Relaxed structures from a DFT study of the etch step (*Si)SiH3 + H(g) → *Si• + SiH4(g) (H• breaking the last Si-Si back bond; once the site has reacted with 2 H2) on Si(111), with one H on each top Si atom

They can include metastable forms and reference structures, such as a clean host or a free molecule. Learned potentials proposed many of the starting structures, and made any amorphous part.

A slab (H22Si54), relaxed in r2SCAN+rVV10 with the first 27 atoms held:
76
Lattice="11.531 0 0 -5.7655 9.9861 0 0 0 22.5" pbc="T T F"
H 1.922 1.11 6
H 5.765 1.11 6
H 9.609 1.11 6
H 0 4.438 6
H 3.844 4.438 6
H 7.687 4.438 6
H -1.922 7.767 6
H 1.922 7.767 6
H 5.766 7.767 6
Si 1.922 1.11 7.496
Si 5.765 1.11 7.496
Si 9.609 1.11 7.496
Si 0 4.438 7.496
Si 3.844 4.438 7.496
Si 7.687 4.438 7.496
Si -1.922 7.767 7.496
Si 1.922 7.767 7.496
Si 5.766 7.767 7.496
Si 0 0 8.28
Si 3.844 0 8.28
Si 7.687 0 8.28
Si -1.922 3.329 8.28
Si 1.922 3.329 8.28
Si 5.766 3.329 8.28
Si -3.844 6.657 8.28
Si 0 6.657 8.28
Si 3.844 6.657 8.28
Si 7.681 0.008 10.629
Si 11.517 0.008 10.626
Si -1.927 3.338 10.627
Si 1.925 3.329 10.642
Si 5.759 3.328 10.625
Si -3.83 6.665 10.612
Si 3.85 6.66 10.645
Si -1.926 9.947 10.595
Si 0.057 6.631 10.669
Si 3.838 2.166 11.341
Si -0.008 2.229 11.412
Si 7.681 2.229 11.415
Si -1.911 5.561 11.402
Si 5.786 5.558 11.392
Si -3.859 8.881 11.398
Si -0.002 8.872 11.403
Si 3.835 8.885 11.422
Si 1.993 5.517 11.559
Si 3.765 2.145 13.659
Si -1.973 5.594 13.743
Si 5.84 5.647 13.729
Si -3.887 8.911 13.743
Si -0.078 8.972 13.743
Si -0.049 2.256 13.76
Si 7.651 2.259 13.764
Si 3.79 8.902 13.774
H 3.628 3.583 13.945
Si 1.839 5.622 13.983
H 4.613 4.963 14.186
Si 1.86 1.123 14.513
Si 9.567 1.139 14.527
Si 5.706 1.191 14.52
Si -0.113 4.469 14.549
Si 7.676 4.475 14.533
Si -1.967 7.813 14.516
Si 5.74 7.832 14.529
Si 1.808 7.893 14.546
H 1.912 1.122 16.007
H 9.576 1.14 16.023
H 5.683 1.172 16.015
H -0.227 4.4 16.037
H 7.684 4.487 16.029
Si 3.015 5.159 15.989
H -1.959 7.808 16.012
H 5.805 7.846 16.021
H 1.813 7.999 16.039
H 3.566 3.797 16.209
H 4.068 6.163 16.283
H 1.931 5.381 16.986

A slab (H22Si54), relaxed in r2SCAN+rVV10 with the first 27 atoms held:
76
Lattice="11.531 0 0 -5.7655 9.9861 0 0 0 27.5" pbc="T T F"
H 1.922 1.11 6
H 5.765 1.11 6
H 9.609 1.11 6
H 0 4.438 6
H 3.844 4.438 6
H 7.687 4.438 6
H -1.922 7.767 6
H 1.922 7.767 6
H 5.766 7.767 6
Si 1.922 1.11 7.496
Si 5.765 1.11 7.496
Si 9.609 1.11 7.496
Si 0 4.438 7.496
Si 3.844 4.438 7.496
Si 7.687 4.438 7.496
Si -1.922 7.767 7.496
Si 1.922 7.767 7.496
Si 5.766 7.767 7.496
Si 0 0 8.28
Si 3.844 0 8.28
Si 7.687 0 8.28
Si -1.922 3.329 8.28
Si 1.922 3.329 8.28
Si 5.766 3.329 8.28
Si -3.844 6.657 8.28
Si 0 6.657 8.28
Si 3.844 6.657 8.28
Si 7.682 0.006 10.629
Si 11.518 0.007 10.625
Si -1.927 3.337 10.626
Si 1.926 3.328 10.642
Si 5.759 3.327 10.625
Si -3.83 6.663 10.612
Si 3.85 6.659 10.646
Si -1.925 9.945 10.595
Si 0.057 6.629 10.669
Si 3.839 2.164 11.34
Si -0.008 2.228 11.411
Si 7.681 2.227 11.414
Si -1.91 5.559 11.402
Si 5.787 5.556 11.391
Si -3.858 8.879 11.397
Si -0.001 8.87 11.402
Si 3.836 8.883 11.421
Si 1.992 5.515 11.559
Si 3.766 2.142 13.658
Si -1.972 5.591 13.742
Si 5.841 5.646 13.728
Si -3.885 8.909 13.741
Si -0.077 8.969 13.742
Si -0.048 2.254 13.758
Si 7.652 2.257 13.762
Si 3.791 8.9 13.773
H 3.631 3.579 13.943
Si 1.839 5.619 13.983
H 4.614 4.963 14.187
Si 1.861 1.121 14.511
Si 9.568 1.137 14.525
Si 5.707 1.188 14.518
Si -0.112 4.466 14.548
Si 7.677 4.472 14.531
Si -1.966 7.81 14.514
Si 5.742 7.831 14.528
Si 1.81 7.891 14.545
H 1.913 1.119 16.005
H 9.579 1.138 16.021
H 5.686 1.169 16.013
H -0.227 4.396 16.036
H 7.685 4.483 16.026
Si 3.017 5.157 15.988
H -1.958 7.806 16.01
H 5.807 7.845 16.02
H 1.815 7.998 16.038
H 3.576 3.797 16.206
H 4.065 6.165 16.282
H 1.933 5.371 16.987

A slab (H23Si54, net moment 1 μB), relaxed in r2SCAN+rVV10 with the first 27 atoms held:
77
Lattice="11.531 0 0 -5.7655 9.9861 0 0 0 27.5" pbc="T T F"
H 1.922 1.11 6
H 5.765 1.11 6
H 9.609 1.11 6
H 0 4.438 6
H 3.844 4.438 6
H 7.687 4.438 6
H -1.922 7.767 6
H 1.922 7.767 6
H 5.766 7.767 6
Si 1.922 1.11 7.496
Si 5.765 1.11 7.496
Si 9.609 1.11 7.496
Si 0 4.438 7.496
Si 3.844 4.438 7.496
Si 7.687 4.438 7.496
Si -1.922 7.767 7.496
Si 1.922 7.767 7.496
Si 5.766 7.767 7.496
Si 0 0 8.28
Si 3.844 0 8.28
Si 7.687 0 8.28
Si -1.922 3.329 8.28
Si 1.922 3.329 8.28
Si 5.766 3.329 8.28
Si -3.844 6.657 8.28
Si 0 6.657 8.28
Si 3.844 6.657 8.28
Si 0.002 -0.001 10.629
Si 7.69 0.002 10.631
Si 1.921 3.325 10.631
Si 5.763 3.331 10.636
Si 9.609 3.325 10.631
Si -3.837 6.653 10.625
Si 0.006 6.653 10.627
Si 3.846 6.661 10.631
Si -1.914 9.981 10.624
Si 0.001 2.217 11.42
Si 3.841 2.21 11.414
Si 7.684 2.221 11.422
Si -1.914 5.544 11.416
Si 1.932 5.542 11.422
Si 5.77 5.555 11.417
Si -3.837 8.873 11.403
Si 0.008 8.87 11.415
Si 3.846 8.878 11.421
Si -3.824 8.868 13.748
Si 3.81 2.127 13.76
Si -0.002 2.21 13.773
Si 7.672 2.228 13.775
Si -1.918 5.536 13.766
Si 1.863 5.581 13.752
Si 5.823 5.627 13.764
Si 0.014 8.873 13.765
Si 3.851 8.886 13.774
H 3.696 3.514 14.275
H 4.558 5.047 14.282
Si 1.898 1.064 14.536
Si 5.764 1.099 14.542
Si 9.597 1.12 14.534
Si 0.005 4.427 14.54
Si 7.688 4.444 14.543
Si -1.906 7.757 14.525
Si 1.937 7.767 14.541
Si 5.795 7.816 14.537
H 1.904 1.041 16.032
H 5.769 1.076 16.037
H 9.604 1.119 16.03
H -0.016 4.439 16.034
H 7.713 4.45 16.038
H -1.919 7.765 16.02
H 1.915 7.78 16.035
H 5.814 7.82 16.032
H 5.03 3.732 16.743
H 2.607 3.72 16.759
H 3.81 5.819 16.86
Si 3.819 4.397 17.281
H 3.829 4.317 18.761

A slab (H19Si53, net moment 1 μB), relaxed in r2SCAN+rVV10 with the first 27 atoms held:
72
Lattice="11.531 0 0 -5.7655 9.9861 0 0 0 27.5" pbc="T T F"
H 1.922 1.11 6
H 5.765 1.11 6
H 9.609 1.11 6
H 0 4.438 6
H 3.844 4.438 6
H 7.687 4.438 6
H -1.922 7.767 6
H 1.922 7.767 6
H 5.766 7.767 6
Si 1.922 1.11 7.496
Si 5.765 1.11 7.496
Si 9.609 1.11 7.496
Si 0 4.438 7.496
Si 3.844 4.438 7.496
Si 7.687 4.438 7.496
Si -1.922 7.767 7.496
Si 1.922 7.767 7.496
Si 5.766 7.767 7.496
Si 0 0 8.28
Si 3.844 0 8.28
Si 7.687 0 8.28
Si -1.922 3.329 8.28
Si 1.922 3.329 8.28
Si 5.766 3.329 8.28
Si -3.844 6.657 8.28
Si 0 6.657 8.28
Si 3.844 6.657 8.28
Si 7.689 0.002 10.63
Si 1.92 3.324 10.63
Si 5.762 3.33 10.636
Si 9.608 3.326 10.63
Si -3.839 6.652 10.627
Si 0.004 6.656 10.627
Si 3.847 6.661 10.63
Si -5.762 9.985 10.628
Si -1.915 9.984 10.626
Si -0.001 2.216 11.417
Si 3.84 2.215 11.419
Si 7.684 2.221 11.418
Si -1.914 5.544 11.418
Si 1.931 5.543 11.414
Si 5.766 5.553 11.42
Si -3.837 8.872 11.405
Si 0.007 8.873 11.419
Si 3.846 8.879 11.417
Si 1.856 5.587 13.74
Si 3.807 2.132 13.766
Si -0.003 2.206 13.768
Si 7.673 2.228 13.77
Si -1.911 5.537 13.77
Si 5.825 5.623 13.768
Si -3.822 8.865 13.751
Si 0.015 8.876 13.77
Si 3.855 8.886 13.768
H 3.686 3.509 14.307
H 4.577 5.036 14.318
Si 1.897 1.062 14.534
Si 5.764 1.105 14.541
Si 9.595 1.118 14.53
Si 0.011 4.421 14.538
Si 7.695 4.443 14.541
Si -1.903 7.757 14.529
Si 1.943 7.768 14.538
Si 5.795 7.813 14.535
H 1.901 1.052 16.03
H 5.77 1.095 16.036
H 9.6 1.115 16.026
H 0.003 4.431 16.033
H 7.708 4.441 16.036
H -1.917 7.765 16.024
H 1.93 7.77 16.033
H 5.805 7.815 16.03
